Relaxed crystal structures

Ti2B2N (R-3m), relaxed in r2SCAN:
{"group": "R-3m", "cell": {"a": 3.003, "c": 34.206}, "sites": [["Ti", "3a", 0, 0, 0], ["Ti", "3b", 0, 0, 0.5], ["Ti", "6c", 0, 0, 0.0947], ["N", "6c", 0, 0, 0.2013], ["B", "6c", 0, 0, 0.2868], ["B", "6c", 0, 0, 0.381]]}

Li3AuN4 (P-3m1), relaxed in PBE:
{"group": "P-3m1", "cell": {"a": 2.904, "c": 12.291}, "sites": [["Au", "1a", 0, 0, 0], ["Li", "1b", 0, 0, 0.5], ["Li", "2d", "1/3", "2/3", 0.1865], ["N", "2d", "2/3", "1/3", 0.2897], ["N", "2d", "2/3", "1/3", 0.3852]]}

Li3AuN4 (P-3m1), relaxed in r2SCAN:
{"group": "P-3m1", "cell": {"a": 2.867, "c": 12.204}, "sites": [["Au", "1a", 0, 0, 0], ["Li", "1b", 0, 0, 0.5], ["Li", "2d", "1/3", "2/3", 0.1865], ["N", "2d", "2/3", "1/3", 0.2898], ["N", "2d", "2/3", "1/3", 0.3852]]}

Na3AuN4 (P-3m1), relaxed in r2SCAN:
{"group": "P-3m1", "cell": {"a": 3.191, "c": 13.587}, "sites": [["Au", "1a", 0, 0, 0], ["Na", "1b", 0, 0, 0.5], ["Na", "2d", "1/3", "2/3", 0.1732], ["N", "2d", "2/3", "1/3", 0.2961], ["N", "2d", "2/3", "1/3", 0.3814]]}

Na3AuN4 (P4/mmm), relaxed in r2SCAN:
{"group": "P4/mmm", "cell": {"a": 2.972, "c": 12.86}, "sites": [["Au", "1a", 0, 0, 0], ["Na", "1d", 0.5, 0.5, 0.5], ["Na", "2h", 0.5, 0.5, 0.1765], ["N", "2g", 0, 0, 0.293], ["N", "2g", 0, 0, 0.3835]]}

Li3AuN4 (R-3m), relaxed in r2SCAN:
{"group": "R-3m", "cell": {"a": 2.867, "c": 36.54}, "sites": [["Au", "3a", 0, 0, 0], ["Li", "3b", 0, 0, 0.5], ["Li", "6c", 0, 0, 0.3955], ["N", "6c", 0, 0, 0.2368], ["N", "6c", 0, 0, 0.2049]]}

Li3AuN4 (P4/mmm), relaxed in PBE:
{"group": "P4/mmm", "cell": {"a": 2.764, "c": 11.686}, "sites": [["Au", "1a", 0, 0, 0], ["Li", "1d", 0.5, 0.5, 0.5], ["Li", "2h", 0.5, 0.5, 0.1865], ["N", "2g", 0, 0, 0.2806], ["N", "2g", 0, 0, 0.3816]]}

Li3AuN6 (P3m1), relaxed in r2SCAN:
{"group": "P3m1", "cell": {"a": 2.94, "c": 16.209}, "sites": [["Au", "1a", 0, 0, 0], ["Li", "1b", "1/3", "2/3", 0.1404], ["N", "1c", "2/3", "1/3", 0.2159], ["N", "1c", "2/3", "1/3", 0.2885], ["Li", "1b", "1/3", "2/3", 0.3637], ["N", "1a", 0, 0, 0.4609], ["N", "1a", 0, 0, 0.5299], ["N", "1b", "1/3", "2/3", 0.7146], ["N", "1b", "1/3", "2/3", 0.7842], ["Li", "1c", "2/3", "1/3", 0.867]]}

Be2Ti3N4 (R-3m), relaxed in PBE:
{"group": "R-3m", "cell": {"a": 2.96, "c": 30.489}, "sites": [["Ti", "3a", 0, 0, 0], ["Ti", "6c", 0, 0, 0.4129], ["N", "6c", 0, 0, 0.2928], ["N", "6c", 0, 0, 0.1302], ["Be", "6c", 0, 0, 0.1893]]}

Ti3AuB4 (P-6m2), relaxed in r2SCAN:
{"group": "P-6m2", "cell": {"a": 3.024, "c": 10.841}, "sites": [["Ti", "1a", 0, 0, 0], ["Ti", "2g", 0, 0, 0.2926], ["Au", "1d", "1/3", "2/3", 0.5], ["B", "2h", "1/3", "2/3", 0.1492], ["B", "2i", "2/3", "1/3", 0.1506]]}

Li2AuN3 (R-3m), relaxed in r2SCAN:
{"group": "R-3m", "cell": {"a": 2.853, "c": 56.177}, "sites": [["N", "6c", 0, 0, 0.0103], ["Li", "6c", 0, 0, 0.3689], ["N", "6c", 0, 0, 0.2731], ["N", "6c", 0, 0, 0.2525], ["Li", "6c", 0, 0, 0.4374], ["Au", "6c", 0, 0, 0.143]]}

Na2AuN3 (I4/mmm), relaxed in r2SCAN:
{"group": "I4/mmm", "cell": {"a": 2.957, "c": 38.304}, "sites": [["N", "4e", 0, 0, 0.0152], ["Na", "4e", 0, 0, 0.4455], ["N", "4e", 0, 0, 0.0934], ["N", "4e", 0, 0, 0.1237], ["Na", "4e", 0, 0, 0.3359], ["Au", "4e", 0, 0, 0.2223]]}

Ti3B2N2 (R-3m), relaxed in PBE:
{"group": "R-3m", "cell": {"a": 3.004, "c": 24.588}, "sites": [["Ti", "3a", 0, 0, 0], ["Ti", "6c", 0, 0, 0.4336], ["N", "6c", 0, 0, 0.2847], ["B", "6c", 0, 0, 0.1655]]}

Ti5B4N3 (P-3m1), relaxed in PBE:
{"group": "P-3m1", "cell": {"a": 3.007, "c": 13.919}, "sites": [["Ti", "1a", 0, 0, 0], ["Ti", "2c", 0, 0, 0.2336], ["Ti", "2d", "1/3", "2/3", 0.4119], ["N", "2d", "2/3", "1/3", 0.3248], ["N", "1b", 0, 0, 0.5], ["B", "2d", "2/3", "1/3", 0.1147], ["B", "2d", "1/3", "2/3", 0.1176]]}

Ti5B4N3 (P-3m1), relaxed in r2SCAN:
{"group": "P-3m1", "cell": {"a": 2.997, "c": 13.895}, "sites": [["Ti", "1a", 0, 0, 0], ["Ti", "2c", 0, 0, 0.2335], ["Ti", "2d", "1/3", "2/3", 0.4122], ["N", "2d", "2/3", "1/3", 0.3253], ["N", "1b", 0, 0, 0.5], ["B", "2d", "2/3", "1/3", 0.1147], ["B", "2d", "1/3", "2/3", 0.1181]]}
